Relaxed structures: R-3m B6As(10-11) on Immm RbO(011)

3 cells of B6As(10-11) on 4 of RbO(011), with [10-1-2] along [100]; the film is strained by +0.1% and −4.5% in the plane and +0.8% along its normal. The learned potential PET-MAD placed the film on the substrate, for up to three pairs of terminations. DFT then relaxed up to 6 Å on each side of the interface, with the rest of the substrate held and the rest of the film rigid, and the same atoms of each slab alone.

The interface (24 As, 144 B, 32 O and 32 Rb atoms), relaxed in r2SCAN+rVV10:
232
Lattice="8.2801 0 0 -4.14 9.2067 0 0 0 51.2" pbc="T T F"
Rb -0.013 1.628 6.69
Rb 4.127 1.628 6.69
Rb -2.083 6.231 6.69
Rb 2.057 6.231 6.69
O -0.016 4.455 7.246
O 4.124 4.455 7.246
O -2.086 9.058 7.246
O 2.054 9.058 7.246
O 2.053 0.84 8.394
O 6.193 0.84 8.394
O -0.017 5.443 8.394
O 4.123 5.443 8.394
Rb 2.058 3.648 8.935
Rb 6.199 3.648 8.935
Rb -0.011 8.251 8.935
Rb 4.128 8.251 8.935
Rb 2.07 0.906 11.257
Rb 6.21 0.906 11.257
Rb 0 5.509 11.257
Rb 4.14 5.509 11.257
O 2.07 3.704 11.794
O 6.21 3.704 11.794
O 0 8.307 11.794
O 4.14 8.307 11.794
O 0 0.08 12.95
O 4.14 0.08 12.95
O -2.07 4.683 12.95
O 2.07 4.683 12.95
Rb 0 2.878 13.486
Rb 4.14 2.878 13.486
Rb -2.07 7.481 13.486
Rb 2.07 7.481 13.486
Rb 0 0.149 15.798
Rb 4.14 0.149 15.798
Rb -2.07 4.752 15.798
Rb 2.07 4.752 15.798
O 0 2.947 16.334
O 4.14 2.947 16.334
O -2.07 7.55 16.334
O 2.07 7.55 16.334
O 0 3.926 17.49
O 4.14 3.926 17.49
O -2.07 8.53 17.49
O 2.07 8.53 17.49
Rb 2.071 2.129 18.048
Rb 6.219 2.123 18.047
Rb 4.144 6.727 18.035
Rb 0.003 6.728 18.055
Rb 0.036 4.016 20.403
Rb 4.215 4.011 20.37
Rb -2.016 8.605 20.38
Rb 2.107 8.59 20.381
O 2.131 2.172 20.9
O 6.277 2.162 20.901
O 4.192 6.755 20.88
O 0.035 6.757 20.976
O 2.145 3.205 21.938
O 4.185 7.782 21.916
O 6.266 3.15 21.983
O 0.046 7.802 22.008
Rb 4.217 1.378 22.707
Rb 0.093 1.461 22.842
Rb 2.109 5.99 22.825
Rb -2.035 6.069 22.864
As 2.389 1.278 25.611
As -0.13 4.362 25.553
As 3.989 7.419 25.564
B 6.86 1.285 26.313
B 3.851 4.32 26.434
B 2.045 4.416 26.363
B -2.089 7.363 26.364
B -0.281 7.457 26.421
B 0.367 1.282 26.475
B -0.654 2.732 26.775
B 3.008 2.902 26.769
B 3.257 5.827 26.782
B -0.879 5.951 26.775
B -1.131 8.87 26.774
B 3.482 9.044 26.784
B 5.977 0.332 27.493
B 5.978 2.242 27.492
B 4.639 3.341 27.607
B 0.499 8.435 27.604
B 1.788 5.448 27.734
B -2.351 6.325 27.731
B 0.544 6.594 27.749
B 1.728 3.45 27.826
B 4.684 5.181 27.751
B -2.414 8.323 27.827
B 0.581 0.341 27.946
B 0.581 2.227 27.943
B -0.947 2.686 28.557
B 3.211 2.961 28.567
B 3.266 5.759 28.584
B -0.873 6.015 28.581
B -0.929 8.811 28.567
B 3.191 9.093 28.56
B 6.402 1.287 28.967
B 2.358 4.401 29.092
B -1.783 7.372 29.092
B -0.145 1.286 29.313
B 4.074 4.328 29.274
B -0.066 7.446 29.271
As 3.21 1.283 29.637
As -0.89 4.346 29.653
As 3.25 7.429 29.654
As 5.324 1.286 30.643
As 1.215 4.355 30.696
As -2.924 7.421 30.696
B 0.351 1.284 31.01
B 4.491 4.353 31.01
B 0.351 7.422 31.01
B 2.108 1.286 31.263
B 6.249 4.355 31.263
B 2.109 7.424 31.263
B 1.2 2.652 31.725
B 5.332 2.987 31.726
B 5.34 5.721 31.725
B 1.192 6.056 31.726
B 1.2 8.79 31.725
B -2.948 9.125 31.726
B 7.985 0.349 32.52
B -0.292 2.217 32.521
B 3.845 3.418 32.52
B 3.848 5.286 32.521
B -0.295 6.487 32.52
B -0.292 8.355 32.521
B 2.639 0.35 32.669
B 2.644 2.216 32.667
B -1.501 3.419 32.669
B -1.496 5.285 32.667
B 2.639 6.488 32.669
B 2.645 8.354 32.667
B 1.159 2.65 33.462
B 5.289 2.985 33.462
B 5.299 5.719 33.462
B 1.149 6.054 33.462
B 1.159 8.787 33.462
B -2.991 9.123 33.462
B 0.241 1.282 33.925
B 4.381 4.351 33.925
B 0.241 7.42 33.925
B 1.998 1.283 34.178
B 6.138 4.352 34.178
B 1.998 7.421 34.178
As 5.294 1.283 34.514
As 1.154 4.352 34.514
As -2.986 7.421 34.514
As 7.408 1.285 35.559
As 3.268 4.354 35.559
As -0.872 7.422 35.559
B 2.423 1.284 35.895
B -1.717 4.353 35.895
B 2.423 7.422 35.895
B 4.181 1.286 36.148
B 0.041 4.355 36.148
B 4.181 7.424 36.148
B 3.273 2.652 36.61
B -0.876 2.987 36.611
B -0.867 5.721 36.61
B 3.264 6.056 36.611
B 3.273 8.79 36.61
B -0.876 9.125 36.611
B 1.778 0.349 37.405
B 1.781 2.217 37.406
B 5.918 3.418 37.405
B -2.359 5.286 37.406
B 1.778 6.487 37.405
B 1.781 8.355 37.406
B 4.712 0.35 37.554
B 4.717 2.216 37.552
B 0.572 3.419 37.554
B 0.577 5.285 37.552
B 4.712 6.488 37.554
B -3.563 8.354 37.552
B 3.231 2.65 38.347
B -0.919 2.985 38.347
B -0.909 5.719 38.347
B 3.221 6.054 38.347
B 3.231 8.787 38.347
B -0.919 9.123 38.347
B 2.313 1.282 38.81
B -1.827 4.351 38.81
B 2.313 7.42 38.81
B 4.07 1.283 39.063
B -0.07 4.352 39.063
B 4.07 7.421 39.063
As 7.366 1.283 39.399
As 3.226 4.352 39.399
As -0.914 7.421 39.399
As 1.196 1.285 40.425
As 5.337 4.354 40.425
As 1.197 7.423 40.425
B 4.514 1.283 40.794
B 0.374 4.352 40.794
B 4.514 7.421 40.794
B 6.249 1.284 41.033
B 2.109 4.352 41.033
B -2.031 7.421 41.033
B 5.343 2.682 41.493
B 1.203 2.955 41.495
B 1.203 5.751 41.493
B 5.343 6.024 41.495
B -2.937 8.82 41.493
B 1.203 9.093 41.495
B 3.883 0.373 42.31
B 3.884 2.193 42.308
B -0.257 3.442 42.31
B -0.256 5.262 42.308
B 3.883 6.511 42.31
B 3.884 8.331 42.308
B 6.79 0.262 42.381
B 6.79 2.304 42.381
B 2.65 3.331 42.381
B 2.65 5.373 42.381
B -1.49 6.4 42.381
B -1.49 8.442 42.381
B 5.319 2.747 43.288
B 1.179 2.89 43.288
B 1.179 5.816 43.288
B 5.319 5.959 43.288
B -2.961 8.885 43.288
B 1.179 9.028 43.288
B 4.593 1.284 43.606
B 0.452 4.353 43.606
B 4.593 7.422 43.606
B 6.344 1.285 43.736
B 2.204 4.354 43.736
B -1.936 7.423 43.736
As 0.567 1.283 44.505
As 4.707 4.352 44.505
As 0.567 7.421 44.505

The strained slab of R-3m B6As(10-11) alone (24 As and 144 B atoms), relaxed in r2SCAN+rVV10:
168
Lattice="8.2801 0 0 -4.14 9.2067 0 0 0 32" pbc="T T F"
As 2.392 1.283 6.516
As -0.125 4.358 6.484
As 4.015 7.415 6.484
B 6.904 1.283 7.341
B 2.03 4.41 7.31
B -2.11 7.362 7.31
B 0.388 1.283 7.418
B 3.82 4.315 7.415
B -0.321 7.458 7.415
B -0.642 2.754 7.729
B 3.002 2.886 7.717
B 3.264 5.836 7.725
B -0.876 5.936 7.725
B -1.138 8.886 7.717
B 3.498 9.019 7.729
B 5.976 0.318 8.459
B 5.976 2.248 8.459
B 4.637 3.335 8.57
B 0.497 8.437 8.57
B 4.688 5.179 8.707
B 1.791 5.45 8.682
B -2.349 6.322 8.682
B 0.548 6.593 8.708
B 1.728 3.446 8.782
B -2.412 8.326 8.782
B 0.584 0.343 8.899
B 0.584 2.223 8.899
B -0.944 2.683 9.516
B 3.209 2.96 9.525
B 3.268 5.758 9.534
B -0.872 6.015 9.535
B -0.931 8.812 9.524
B 3.196 9.089 9.516
B 6.407 1.283 9.927
B 2.357 4.401 10.045
B -1.783 7.372 10.045
B 4.072 4.325 10.228
B -0.068 7.447 10.228
B -0.143 1.283 10.27
As 3.209 1.282 10.592
As -0.889 4.347 10.607
As 3.251 7.425 10.607
As 5.323 1.284 11.598
As 1.217 4.354 11.648
As -2.923 7.42 11.648
B 0.351 1.283 11.963
B 4.491 4.351 11.963
B 0.351 7.42 11.963
B 2.109 1.284 12.217
B 6.249 4.353 12.217
B 2.109 7.422 12.217
B 1.201 2.65 12.679
B 5.332 2.986 12.68
B 5.341 5.719 12.679
B 1.192 6.054 12.68
B 1.201 8.788 12.679
B -2.948 9.123 12.68
B 7.986 0.348 13.474
B -0.291 2.216 13.474
B 3.846 3.417 13.474
B 3.849 5.284 13.474
B -0.294 6.486 13.474
B -0.291 8.353 13.474
B 2.64 0.349 13.623
B 2.645 2.215 13.62
B -1.5 3.417 13.623
B -1.495 5.284 13.62
B 2.64 6.486 13.623
B 2.645 8.353 13.62
B 1.159 2.648 14.416
B 5.289 2.983 14.416
B 5.299 5.717 14.416
B 1.149 6.052 14.416
B 1.159 8.786 14.416
B -2.991 9.121 14.416
B 0.241 1.281 14.879
B 4.381 4.349 14.879
B 0.241 7.418 14.879
B 1.998 1.282 15.131
B 6.138 4.351 15.131
B 1.998 7.42 15.131
As 5.295 1.282 15.467
As 1.155 4.351 15.467
As -2.985 7.419 15.467
As 7.408 1.283 16.513
As 3.268 4.352 16.513
As -0.872 7.421 16.513
B 2.424 1.283 16.848
B -1.716 4.351 16.848
B 2.424 7.42 16.848
B 4.181 1.284 17.102
B 0.041 4.353 17.102
B 4.181 7.422 17.102
B 3.273 2.65 17.564
B -0.875 2.986 17.565
B -0.867 5.719 17.564
B 3.265 6.054 17.565
B 3.273 8.788 17.564
B -0.875 9.123 17.565
B 1.778 0.348 18.359
B 1.781 2.216 18.359
B 5.918 3.417 18.359
B -2.359 5.284 18.359
B 1.778 6.486 18.359
B 1.781 8.353 18.359
B 4.712 0.349 18.508
B 4.717 2.215 18.505
B 0.572 3.417 18.508
B 0.577 5.284 18.505
B 4.712 6.486 18.508
B -3.563 8.353 18.505
B 3.231 2.648 19.301
B -0.918 2.983 19.301
B -0.908 5.717 19.301
B 3.222 6.052 19.301
B 3.232 8.786 19.301
B -0.918 9.121 19.301
B 2.314 1.281 19.764
B -1.827 4.349 19.764
B 2.313 7.418 19.764
B 4.071 1.282 20.016
B -0.069 4.351 20.016
B 4.071 7.42 20.016
As 7.367 1.282 20.352
As 3.227 4.351 20.352
As -0.913 7.419 20.352
As 1.197 1.283 21.379
As 5.337 4.352 21.379
As 1.197 7.421 21.379
B 4.515 1.282 21.748
B 0.375 4.351 21.748
B 4.515 7.419 21.748
B 6.249 1.282 21.987
B 2.109 4.351 21.987
B -2.031 7.42 21.987
B 5.344 2.68 22.447
B 1.204 2.954 22.449
B 1.204 5.749 22.447
B 5.344 6.022 22.449
B -2.936 8.818 22.447
B 1.204 9.091 22.449
B 6.791 0.261 23.334
B 3.883 0.372 23.264
B 3.884 2.192 23.262
B 6.791 2.302 23.334
B 2.651 3.33 23.334
B -0.257 3.441 23.264
B -0.256 5.261 23.262
B 2.651 5.371 23.334
B -1.489 6.399 23.334
B 3.883 6.509 23.264
B 3.884 8.33 23.262
B -1.489 8.44 23.334
B 5.319 2.746 24.242
B 1.18 2.888 24.241
B 1.179 5.815 24.242
B 5.32 5.957 24.241
B -2.961 8.884 24.242
B 1.18 9.026 24.241
B 4.593 1.282 24.56
B 0.453 4.351 24.56
B 4.593 7.42 24.56
B 6.345 1.283 24.69
B 2.205 4.352 24.69
B -1.935 7.421 24.69
As 0.567 1.282 25.458
As 4.707 4.351 25.458
As 0.567 7.42 25.458
